Relaxed structures: F-43m CdTe(110) on Imma MgB7(011)

4 cells of CdTe(110) on 3 of MgB7(011), with [1-11] along [31-1]; the film is strained by +1.0% and −3.2% in the plane and +0.7% along its normal. The learned potential PET-MAD placed the film on the substrate, for up to three pairs of terminations. DFT then relaxed up to 6 Å on each side of the interface, with the rest of the substrate held and the rest of the film rigid, and the same atoms of each slab alone.

The interface (252 B, 40 Cd, 36 Mg and 40 Te atoms), relaxed in r2SCAN+rVV10:
368
Lattice="8.9317 6.5951 0 -8.9317 6.5951 0 0 0 56" pbc="T T F"
B -2.126 2.177 7.504
B 2.128 2.179 7.509
B -5.103 8.772 7.504
B -0.849 8.774 7.509
B 0.851 8.772 7.504
B 5.105 8.774 7.509
B -7.331 6.996 7.554
B -4.574 7.005 7.555
B -1.377 6.996 7.554
B 1.381 7.005 7.555
B 4.578 6.996 7.554
B 7.335 7.005 7.555
Mg -2.954 4.418 7.652
Mg 3 4.418 7.652
Mg 0.023 11.013 7.652
B -5.957 5.987 7.794
B -0.002 5.987 7.794
B 5.952 5.987 7.794
B 0.001 0.289 8.085
B -2.976 6.884 8.085
B 2.978 6.884 8.085
B -5.953 7.596 8.429
B 0.001 7.596 8.429
B 5.955 7.596 8.429
B -0.91 2.989 8.481
B 0.91 2.99 8.479
B -3.887 9.584 8.481
B -2.067 9.585 8.479
B 2.068 9.584 8.481
B 3.888 9.585 8.479
B -5.953 4.529 8.72
B 0.002 4.529 8.72
B 5.956 4.529 8.72
B -0.001 1.719 9.303
B -2.978 8.314 9.303
B 2.976 8.314 9.303
B -4.503 4.094 9.759
B -1.448 4.096 9.762
B 1.452 4.094 9.759
B 4.506 4.096 9.762
B -1.525 10.69 9.759
B 1.529 10.691 9.762
B -2.977 4.867 9.895
B 2.978 4.867 9.895
Mg -7.468 6.507 9.852
Mg -4.442 6.505 9.851
Mg -1.514 6.507 9.852
Mg 1.512 6.505 9.851
Mg 4.441 6.507 9.852
Mg 7.466 6.505 9.851
B 0.001 11.462 9.895
B -1.466 2.367 10.149
B 1.466 2.366 10.147
B -4.444 8.962 10.149
B -1.511 8.961 10.147
B 1.511 8.962 10.149
B 4.444 8.961 10.147
B -5.954 8.069 10.194
B 0.001 8.069 10.194
B 5.955 8.069 10.194
B -5.953 4.807 10.568
B 0.001 4.807 10.568
B 5.956 4.807 10.568
B 0.001 1.979 11.143
B -2.977 8.574 11.143
B 2.978 8.574 11.143
B -0.918 3.521 11.415
B 0.92 3.521 11.413
B -3.895 10.116 11.415
B -2.057 10.116 11.413
B 2.059 10.116 11.415
B 3.897 10.116 11.413
B -2.977 5.556 11.496
B 2.977 5.556 11.496
B -5.955 6.387 11.456
B 0 6.387 11.456
B 5.954 6.387 11.456
B 0 12.151 11.496
B 0 0.638 12.23
B -2.977 7.233 12.23
B 2.977 7.233 12.23
B -7.461 6.164 12.352
B -4.448 6.164 12.352
B -1.506 6.164 12.352
B 1.506 6.164 12.352
B 4.448 6.164 12.352
B 7.461 6.164 12.352
Mg -5.955 8.472 12.405
Mg 0 8.472 12.405
Mg 5.955 8.472 12.405
B -3.904 4.406 12.502
B -2.05 4.406 12.502
B 2.05 4.406 12.502
B 3.904 4.406 12.502
B -0.927 11.001 12.502
B 0.927 11.001 12.502
B -8.005 7.08 13.772
B -3.904 7.08 13.772
B -2.05 7.08 13.772
B 2.05 7.08 13.772
B 3.904 7.08 13.772
B 8.005 7.08 13.772
Mg 0 3.014 13.868
B -4.448 5.321 13.922
B -1.506 5.321 13.922
B 1.506 5.321 13.922
B 4.448 5.321 13.922
Mg -2.977 9.609 13.868
Mg 2.977 9.609 13.868
B -1.471 11.916 13.922
B 1.471 11.916 13.922
B -2.977 4.253 14.043
B 2.977 4.253 14.043
B 0 10.848 14.043
B -5.955 5.15 14.78
B 0 5.15 14.78
B 5.955 5.15 14.78
B -2.977 5.938 14.792
B 2.977 5.938 14.792
B 0 12.534 14.792
B -6.881 7.94 14.879
B -5.027 7.94 14.879
B -0.927 7.94 14.879
B 0.927 7.94 14.879
B 5.027 7.94 14.879
B 6.881 7.94 14.879
B -2.977 2.877 15.112
B 2.977 2.877 15.112
B 0 9.472 15.112
B -5.955 6.67 15.733
B 0 6.67 15.733
B 5.955 6.67 15.733
B -1.506 2.495 16.118
B 1.506 2.495 16.118
B -4.483 9.09 16.118
B -1.471 9.09 16.118
B 1.471 9.09 16.118
B 4.483 9.09 16.118
B 0 3.369 16.163
B -2.977 9.964 16.163
B 2.977 9.964 16.163
Mg -4.466 4.928 16.332
Mg -1.489 4.928 16.332
Mg 1.489 4.928 16.332
Mg 4.466 4.928 16.332
Mg -1.489 11.523 16.332
Mg 1.489 11.523 16.332
B -2.977 6.487 16.5
B 2.977 6.487 16.5
B -7.426 7.36 16.546
B -4.483 7.36 16.546
B -1.471 7.36 16.546
B 1.471 7.36 16.546
B 4.483 7.36 16.546
B 7.426 7.36 16.546
B 0 13.082 16.5
B -2.977 3.185 16.931
B 2.977 3.185 16.931
B 0 9.78 16.931
B -5.955 6.978 17.552
B 0 6.978 17.552
B 5.955 6.978 17.552
B -2.05 1.915 17.785
B 2.05 1.915 17.785
B -5.027 8.51 17.785
B -0.927 8.51 17.785
B 0.927 8.51 17.785
B 5.028 8.51 17.785
B 0 3.917 17.872
B -2.977 4.706 17.884
B 2.977 4.706 17.884
B -2.977 10.512 17.872
B 2.977 10.512 17.872
B 0 11.301 17.884
B -5.955 5.603 18.62
B 0 5.603 18.62
B 5.955 5.603 18.62
B -4.483 4.534 18.742
B -1.471 4.534 18.742
B 1.471 4.534 18.742
B 4.483 4.534 18.742
B -1.506 11.129 18.742
B 1.506 11.129 18.742
Mg 0 0.247 18.796
Mg -2.977 6.842 18.796
Mg 2.977 6.842 18.796
B -0.927 2.775 18.892
B 0.927 2.775 18.892
B -3.904 9.37 18.892
B -2.05 9.37 18.892
B 2.05 9.37 18.892
B 3.904 9.37 18.892
B -6.881 5.45 20.162
B -5.027 5.45 20.162
B -0.927 5.45 20.162
B 0.927 5.45 20.162
B 5.027 5.45 20.162
B 6.881 5.45 20.162
B -4.483 3.691 20.312
B -1.471 3.691 20.312
B 1.471 3.691 20.312
B 4.483 3.691 20.312
Mg -5.955 7.979 20.259
Mg 0 7.979 20.259
Mg 5.955 7.979 20.259
B -1.506 10.286 20.312
B 1.506 10.286 20.312
B 0 2.623 20.434
B -2.977 9.218 20.434
B 2.977 9.218 20.434
B -2.98 3.519 21.182
B 2.977 3.483 21.194
B -0.006 4.303 21.175
B 2.053 6.324 21.244
B 3.901 6.324 21.243
B 0.003 10.113 21.181
B -2.971 10.899 21.175
B 2.978 10.895 21.185
B -7.989 6.329 21.277
B -3.92 6.328 21.278
B -2.055 6.331 21.271
B 8.01 6.331 21.272
B 0.006 1.266 21.518
B -2.983 7.862 21.517
B 2.977 7.856 21.493
B -2.981 5.05 22.123
B 2.977 5.042 22.085
B 0.005 11.645 22.122
B -1.508 7.472 22.521
B 1.512 7.469 22.5
B 4.443 7.47 22.497
B 7.462 7.472 22.522
B -5.954 8.367 22.537
B -7.46 7.476 22.554
B -4.448 7.476 22.555
B 0.004 8.344 22.557
B 5.95 8.343 22.56
Mg -4.452 3.329 22.792
Mg -1.491 3.317 22.767
Mg 1.461 3.332 22.758
Mg 4.492 3.332 22.756
Mg -1.487 9.913 22.761
Mg 1.479 9.921 22.785
B -5.954 4.887 22.882
B -0.009 4.899 22.853
B 5.963 4.898 22.856
B -7.469 5.736 22.945
B -4.439 5.736 22.949
B -1.519 5.744 22.927
B 1.504 5.74 22.898
B 4.45 5.741 22.897
B 7.473 5.744 22.927
B -0.003 1.54 23.348
B -2.972 8.135 23.348
B 2.977 8.129 23.328
B 2.978 5.348 23.909
B -2.968 5.328 23.956
B -0.009 11.922 23.951
B 2.046 6.848 24.149
B 3.911 6.851 24.147
B -8.029 6.861 24.21
B -3.881 6.862 24.21
B -2.05 6.869 24.199
B 8.005 6.869 24.2
B -2.996 2.251 24.347
B 0.02 8.841 24.343
B -0.01 3.018 24.374
B -2.968 9.621 24.374
B 2.977 9.643 24.378
B 2.977 2.303 24.469
B 2.978 3.915 24.787
B -2.9 3.924 25.007
B -0.071 10.511 24.985
B -1.55 2.81 25.136
B 1.505 2.899 25.147
Mg -5.99 5.399 25.148
Mg -0.091 5.371 25.111
Mg 6.009 5.39 25.11
B -1.432 9.382 25.122
B -4.484 9.495 25.146
B -6.821 7.655 25.224
B -5.089 7.652 25.217
B 1.468 9.354 25.157
B 4.486 9.351 25.157
B 0.906 7.633 25.254
B 5.05 7.638 25.257
B -0.863 7.66 25.27
B 6.819 7.665 25.27
Cd 2.987 8.085 26.674
Te -4.005 4.31 27.027
Te 0.915 10.845 27.065
Cd -1.381 2.048 27.32
Cd -1.53 8.648 27.338
Cd -5.945 8.176 27.45
Te 0.949 3.808 27.465
Te 5.048 3.79 27.465
Te 2.996 7.457 29.47
Cd -3.502 5.4 29.646
Cd 1.008 5.534 29.709
Cd 4.975 5.521 29.699
Te -1.342 7.147 29.675
Te 7.318 7.16 29.667
Cd 0.591 12.074 29.696
Te -5.912 6.908 29.867
Cd -1.47 2.16 31.979
Te -3.703 3.863 31.979
Te 0.763 3.863 31.979
Te 5.229 3.863 31.979
Cd -5.935 8.755 31.979
Cd -1.47 8.755 31.979
Cd 2.996 8.755 31.979
Te 0.763 10.458 31.979
Cd -3.702 5.458 34.303
Cd 0.763 5.458 34.303
Cd 5.229 5.458 34.303
Te -5.936 7.16 34.303
Te -1.47 7.16 34.303
Te 2.996 7.16 34.303
Te 7.462 7.16 34.303
Cd 0.763 12.053 34.303
Cd -1.47 2.16 36.627
Te -3.703 3.863 36.627
Te 0.763 3.863 36.627
Te 5.229 3.863 36.627
Cd -5.935 8.755 36.627
Cd -1.47 8.755 36.627
Cd 2.996 8.755 36.627
Te 0.763 10.458 36.627
Cd -3.702 5.458 38.952
Cd 0.763 5.458 38.952
Cd 5.229 5.458 38.952
Te -5.936 7.16 38.952
Te -1.47 7.16 38.952
Te 2.996 7.16 38.952
Te 7.462 7.16 38.952
Cd 0.763 12.053 38.952
Cd -1.47 2.16 41.276
Te -3.703 3.863 41.276
Te 0.763 3.863 41.276
Te 5.229 3.863 41.276
Cd -5.935 8.755 41.276
Cd -1.47 8.755 41.276
Cd 2.996 8.755 41.276
Te 0.763 10.458 41.276
Cd -3.702 5.458 43.601
Cd 0.763 5.458 43.601
Cd 5.229 5.458 43.601
Te -5.936 7.16 43.601
Te -1.47 7.16 43.601
Te 2.996 7.16 43.601
Te 7.462 7.16 43.601
Cd 0.763 12.053 43.601
Te -3.709 3.8 45.868
Te 0.757 3.8 45.868
Te -3.709 10.395 45.868
Te 0.757 10.395 45.868
Cd -1.474 2.077 46.017
Cd -5.94 8.672 46.017
Cd -1.474 8.672 46.017
Cd 2.992 8.672 46.017
Cd -3.71 5.929 47.619
Cd 0.756 5.929 47.619
Cd 5.222 5.929 47.619
Cd 0.756 12.524 47.619
Te -5.942 7.309 48.461
Te -1.476 7.309 48.461
Te 2.99 7.309 48.461
Te 7.456 7.309 48.461

The strained slab of F-43m CdTe(110) alone (40 Cd and 40 Te atoms), relaxed in r2SCAN+rVV10:
80
Lattice="8.9317 6.5951 0 -8.9317 6.5951 0 0 0 34.56" pbc="T T F"
Te -3.732 4.413 6.609
Te 0.734 4.413 6.609
Te 5.2 4.413 6.609
Te 0.734 11.008 6.609
Cd -1.5 3.033 7.451
Cd 2.965 3.033 7.451
Cd -1.5 9.628 7.451
Cd 2.966 9.628 7.451
Cd -3.731 5.776 9.053
Cd 0.735 5.776 9.053
Cd 5.201 5.776 9.053
Cd 0.735 12.371 9.053
Te -5.965 7.498 9.202
Te -1.499 7.498 9.202
Te 2.967 7.498 9.202
Te 7.432 7.498 9.202
Cd -1.493 2.562 11.469
Cd 2.973 2.562 11.469
Te -3.726 4.264 11.469
Te 0.74 4.264 11.469
Te 5.206 4.264 11.469
Cd -1.493 9.157 11.469
Cd 2.973 9.157 11.469
Te 0.74 10.859 11.469
Cd -3.726 5.859 13.793
Cd 0.74 5.859 13.793
Cd 5.206 5.859 13.793
Te -5.959 7.562 13.793
Te -1.493 7.562 13.793
Te 2.973 7.562 13.793
Te 7.439 7.562 13.793
Cd 0.74 12.454 13.793
Cd -1.493 2.562 16.118
Cd 2.973 2.562 16.118
Te -3.726 4.264 16.118
Te 0.74 4.264 16.118
Te 5.206 4.264 16.118
Cd -1.493 9.157 16.118
Cd 2.973 9.157 16.118
Te 0.74 10.859 16.118
Cd -3.726 5.859 18.442
Cd 0.74 5.859 18.442
Cd 5.206 5.859 18.442
Te -5.959 7.562 18.442
Te -1.493 7.562 18.442
Te 2.973 7.562 18.442
Te 7.439 7.562 18.442
Cd 0.74 12.454 18.442
Cd -1.493 2.562 20.767
Cd 2.973 2.562 20.767
Te -3.726 4.264 20.767
Te 0.74 4.264 20.767
Te 5.206 4.264 20.767
Cd -1.493 9.157 20.767
Cd 2.973 9.157 20.767
Te 0.74 10.859 20.767
Cd -3.726 5.859 23.091
Cd 0.74 5.859 23.091
Cd 5.206 5.859 23.091
Te -5.959 7.562 23.091
Te -1.493 7.562 23.091
Te 2.973 7.562 23.091
Te 7.439 7.562 23.091
Cd 0.74 12.454 23.091
Te -3.732 4.201 25.358
Te 0.734 4.201 25.358
Te 5.2 4.201 25.358
Te 0.734 10.796 25.358
Cd -1.498 2.478 25.507
Cd 2.968 2.478 25.507
Cd -1.498 9.073 25.507
Cd 2.968 9.073 25.507
Cd -8.199 6.331 27.109
Cd -3.733 6.331 27.109
Cd 0.733 6.331 27.109
Cd 5.198 6.331 27.109
Te -1.499 1.115 27.951
Te -5.965 7.71 27.951
Te -1.499 7.71 27.951
Te 2.967 7.71 27.951
